Relaxed structures from a DFT study of interstitial F in amorphous In-Ga-Zn oxide (In:Ga:Zn = 10:1:1)

They can include metastable forms and reference structures, such as a clean host or a free molecule. Learned potentials proposed many of the starting structures, and made any amorphous part.

A periodic cell (FGa6In60O105Zn6, charge -1), relaxed in r2SCAN:
178
Lattice="13.2396 0 0 0 13.2396 0 0 0 13.2396" pbc="T T T"
In 11.834 10.64 0.005
Zn 9.067 12.133 0.407
O 0.959 3.363 0.478
In 8.467 3.554 0.529
O 4.969 7.88 0.493
O 9.407 1.674 0.582
In 0.849 7.916 0.56
In 5.988 9.836 0.571
In 2.339 11.337 0.587
O 6.973 11.766 0.707
O 11.413 12.549 0.684
O 6.057 1.112 0.838
O 8.091 5.813 0.952
O 1.588 0.328 1.127
O 3.461 2.788 1.052
In 6.108 6.149 1.109
O 2.534 6.659 1.101
In 9.309 8.461 1.218
In 11.157 5.58 1.272
O 6.495 3.798 1.46
O 2.299 9.375 1.508
O 0.314 11.041 1.498
O 3.922 12.494 1.573
In 3.288 4.79 1.707
O 7.353 8.717 1.708
O 12.04 1.705 1.758
In 13.002 13.018 2.064
O 9.685 3.984 2.267
In 7.028 0.017 2.375
In 3.083 1.241 2.417
In 0.168 3.245 2.358
In 3.765 8.104 2.421
O 10.562 9.679 2.442
O 9.061 12.656 2.413
O 13.223 7.849 2.526
O 5.029 10.061 2.483
In 9.934 1.791 2.584
O 10.183 6.911 2.649
O 4.804 5.948 2.768
O 12.301 4.86 2.999
Ga 6.443 3.035 3.147
O 1.854 4.728 3.214
In 0.985 9.759 3.169
Ga 4.311 11.652 3.204
O 7.81 1.795 3.298
In 8.76 5.518 3.388
Zn 6.546 9.028 3.447
O 4.819 2.304 3.547
O 1.381 2.069 3.593
In 9.48 10.978 3.567
In 11.471 8.259 3.729
In 0.848 6.461 3.948
O 3.335 -0.001 4.01
O 2.786 10.742 4.003
O 5.864 12.482 4.032
O 7.612 7.109 4.109
O 2.239 8.046 4.108
O 0.171 12.764 4.103
O 4.949 8.179 4.281
O 10.847 1.591 4.391
O 6.981 4.393 4.351
O 7.82 10.073 4.483
O 12.769 9.801 4.619
In 5.693 6.237 4.744
In 1.917 3.603 5.036
O 12.249 6.734 5.05
In 12.825 1.239 5.149
In 4.857 0.998 5.161
In 11.65 4.716 5.189
O 10.443 11.763 5.196
O 9.596 4.812 5.251
In 1.963 12.292 5.274
In 3.464 9.245 5.423
O 13.065 3.263 5.545
O 10.313 8.763 5.456
In 9.815 0.427 5.731
In 8.345 8.137 5.82
O 1.401 5.505 5.856
O 4.368 5.122 5.986
In 6.943 11.316 5.968
O 7.871 13.12 5.988
In 8.029 3.647 6.077
O 3.174 2.478 6.202
O 5.116 10.343 6.327
In 11.513 10.353 6.259
O 6.211 2.276 6.451
O 0.93 0.323 6.643
O 6.494 7.156 6.553
O 3.778 13.139 6.55
O 2.396 10.717 6.703
Zn 11.544 7.428 6.804
O 11.574 0.642 6.931
O 9.122 2.108 6.962
In 2.914 6.231 6.993
O 3.697 8.066 7.185
O 7.675 9.691 7.205
In 4.722 3.503 7.277
O 11.574 5.456 7.436
O 12.657 8.974 7.449
O 9.568 7.395 7.597
In 5.667 8.796 7.733
In 7.372 0.908 7.79
In 2.53 1.071 7.866
O 7.796 4.677 7.945
Zn 1.206 9.844 7.884
In 4.148 11.571 7.854
O 6.3 12.31 8.049
Ga 12.9 13.162 8.085
Zn 6.542 6.132 8.191
O 10.571 10.679 8.258
In 10.619 1.93 8.539
In 9.685 5.49 8.516
In 13.148 4.815 8.601
In 9.027 9.136 8.73
O 0.12 11.407 8.675
O 12.652 2.829 8.755
O 1.908 5.577 8.782
O 3.582 2.59 8.864
O 5.072 4.925 8.872
O 7.003 7.884 9.136
O 8.928 0.532 9.255
O 0.968 0.683 9.294
O 4.893 10.178 9.33
O 3.552 12.971 9.283
O 6.53 1.966 9.435
O 2.133 9.22 9.442
In 12.11 9.65 9.482
O 11.68 0.363 9.555
O 9.881 3.586 9.553
O 12.944 7.732 9.945
In 6.533 11.383 9.926
In 10.199 12.143 10.004
O 8.494 10.768 10.109
In 6.582 3.92 10.207
In 3.211 4.233 10.167
In 1.717 7.364 10.235
In 4.638 1.19 10.277
Ga 13.197 1.949 10.364
O 10.362 8.752 10.38
O 10.126 6.003 10.523
O 12.551 5.079 10.623
In 0.543 12.228 10.677
O 1.51 3.012 10.992
Ga 10.876 4.192 11.024
O 4.301 7.671 10.989
In 7.995 1.075 11.13
O 7.056 5.678 11.116
In 6.301 7.681 11.061
In 3.372 9.797 11.064
O 11.915 11.171 11.061
O 4.777 3.235 11.196
O 6.236 13.057 11.152
O 11.748 2.597 11.492
O 2.388 5.673 11.47
In 11.678 7.293 11.532
Zn 9.033 9.565 11.606
F 6.391 9.944 11.572
O 1.877 11.207 11.795
O 0.169 0.692 11.888
O 9.534 13.089 11.882
O 7.429 2.89 11.982
O 3.774 0.885 12.185
In 0.641 4.642 12.175
In 8.803 6.187 12.163
O 7.934 8.094 12.242
O 2.182 8.214 12.154
Ga 3.568 6.891 12.637
O 10.136 4.491 12.75
O 12.598 8.857 12.714
O 4.308 10.77 12.743
In 1.9 1.679 12.755
In 11.258 1.109 12.864
In 5.188 12.737 13.051
In 5.275 2.866 13.194
O 4.569 5.237 13.208
O 12.846 6.108 13.233
O 10.373 7.188 13.201
O 9.695 10.292 13.227

A periodic cell (FGa6In60O105Zn6, charge -1), relaxed in HSE06:
178
Lattice="13.2396 0 0 0 13.2396 0 0 0 13.2396" pbc="T T T"
Zn 9.02 12.1 0.39
O 0.953 3.367 0.457
In 8.453 3.558 0.519
O 9.41 1.693 0.603
In 0.846 7.912 0.574
O 4.975 7.875 0.553
In 5.975 9.836 0.576
In 2.327 11.314 0.575
O 6.934 11.769 0.682
O 11.457 12.563 0.663
O 6.016 1.091 0.834
O 8.055 5.8 0.904
O 1.577 0.371 1.127
O 3.457 2.808 1.082
In 6.088 6.116 1.12
O 2.538 6.666 1.116
In 9.321 8.467 1.223
In 11.146 5.574 1.259
O 6.488 3.775 1.455
O 2.288 9.374 1.512
O 0.334 11.062 1.508
O 3.875 12.476 1.552
In 3.288 4.804 1.731
O 7.386 8.785 1.707
O 12.034 1.712 1.763
In 13.014 13.035 2.059
In 0.172 3.243 2.333
O 9.64 3.994 2.261
In 7.024 0.021 2.351
In 3.067 1.249 2.417
In 3.766 8.126 2.422
O 9.023 12.603 2.385
O 0.002 7.848 2.541
O 10.534 9.659 2.477
O 5.023 10.069 2.484
In 9.934 1.839 2.592
O 10.187 6.896 2.642
O 4.82 5.912 2.789
O 12.261 4.814 2.958
Ga 6.455 3.037 3.155
O 1.835 4.751 3.212
In 0.985 9.771 3.172
Ga 4.303 11.663 3.185
O 7.813 1.783 3.271
In 8.777 5.516 3.414
Zn 6.552 9.042 3.445
O 1.392 2.099 3.572
O 4.838 2.303 3.563
In 9.456 10.973 3.566
In 11.478 8.245 3.722
O 3.338 0.01 3.999
In 0.891 6.494 3.964
O 2.787 10.757 4.01
O 5.857 12.502 3.989
O 7.628 7.094 4.127
O 2.254 8.08 4.106
O 0.19 12.795 4.095
O 4.954 8.174 4.263
O 10.832 1.524 4.378
O 7.006 4.381 4.365
O 7.822 10.066 4.512
O 12.758 9.797 4.603
In 5.705 6.243 4.752
In 1.893 3.605 5.025
O 12.279 6.72 5.028
In 4.888 0.976 5.138
In 11.671 4.723 5.148
In 12.807 1.231 5.157
O 9.631 4.771 5.23
O 10.411 11.728 5.21
In 1.978 12.311 5.272
In 3.486 9.263 5.416
O 13.05 3.255 5.515
O 10.33 8.709 5.468
In 9.815 0.4 5.745
O 1.442 5.515 5.836
In 8.35 8.129 5.838
O 4.412 5.144 6.031
In 6.98 11.296 6.011
O 7.872 13.106 6.008
In 8.055 3.645 6.085
O 3.134 2.521 6.229
In 11.502 10.322 6.245
O 5.137 10.351 6.332
O 6.208 2.266 6.463
O 6.496 7.175 6.549
O 3.792 13.168 6.537
O 0.934 0.32 6.64
O 2.42 10.735 6.703
Zn 11.562 7.423 6.798
O 11.579 0.634 6.924
O 9.122 2.088 6.963
In 2.928 6.225 7.003
O 3.704 8.062 7.153
O 7.687 9.679 7.221
In 4.719 3.491 7.274
O 11.597 5.475 7.446
O 12.664 8.988 7.451
O 9.564 7.404 7.621
In 5.657 8.796 7.731
In 7.368 0.914 7.8
In 4.171 11.597 7.838
In 2.529 1.084 7.856
O 7.85 4.707 7.898
Zn 1.234 9.862 7.901
O 6.316 12.31 8.063
Ga 12.904 13.161 8.086
Zn 6.558 6.116 8.174
O 10.573 10.677 8.254
In 10.617 1.929 8.542
In 9.711 5.506 8.529
In 13.141 4.799 8.614
In 9.04 9.146 8.732
O 0.129 11.407 8.691
O 12.651 2.821 8.754
O 1.895 5.575 8.772
O 3.584 2.589 8.871
O 5.091 4.894 8.878
O 6.967 7.881 9.124
O 8.918 0.545 9.268
O 0.964 0.684 9.285
O 4.891 10.196 9.318
O 3.562 12.995 9.25
O 6.519 1.967 9.448
O 2.161 9.176 9.443
O 11.664 0.353 9.534
O 9.924 3.605 9.534
In 12.1 9.662 9.469
In 6.529 11.377 9.933
O 12.936 7.767 9.989
In 10.19 12.153 10.012
O 8.492 10.776 10.103
In 6.54 3.905 10.247
In 3.197 4.217 10.166
In 4.626 1.189 10.28
In 1.69 7.355 10.252
Ga 13.196 1.95 10.364
O 10.363 8.767 10.377
O 10.149 6.006 10.538
O 12.567 5.058 10.625
In 0.543 12.233 10.676
O 1.503 3.018 10.992
Ga 10.888 4.191 11.03
In 6.314 7.661 11.045
In 7.968 1.061 11.126
O 7.082 5.67 11.072
O 4.324 7.697 11.052
In 3.369 9.778 11.066
O 11.914 11.178 11.051
O 6.215 13.05 11.147
O 4.754 3.23 11.224
O 11.726 2.57 11.488
O 2.393 5.674 11.451
In 11.665 7.327 11.555
Zn 9.026 9.564 11.606
F 6.398 9.943 11.576
O 1.875 11.203 11.784
O 0.181 0.693 11.867
O 9.507 13.092 11.887
O 7.425 2.87 11.985
O 3.756 0.887 12.18
In 0.654 4.661 12.175
In 8.804 6.184 12.153
O 7.934 8.08 12.214
O 2.17 8.197 12.162
In 1.884 1.681 12.747
Ga 3.569 6.898 12.659
O 4.3 10.754 12.733
O 10.134 4.49 12.752
O 12.583 8.865 12.766
In 11.232 1.119 12.881
In 5.155 12.726 13.044
In 5.25 2.845 13.217
O 4.551 5.247 13.22
O 12.838 6.116 13.223
O 10.357 7.187 13.206
O 9.716 10.287 13.223
In 11.841 10.665 13.221
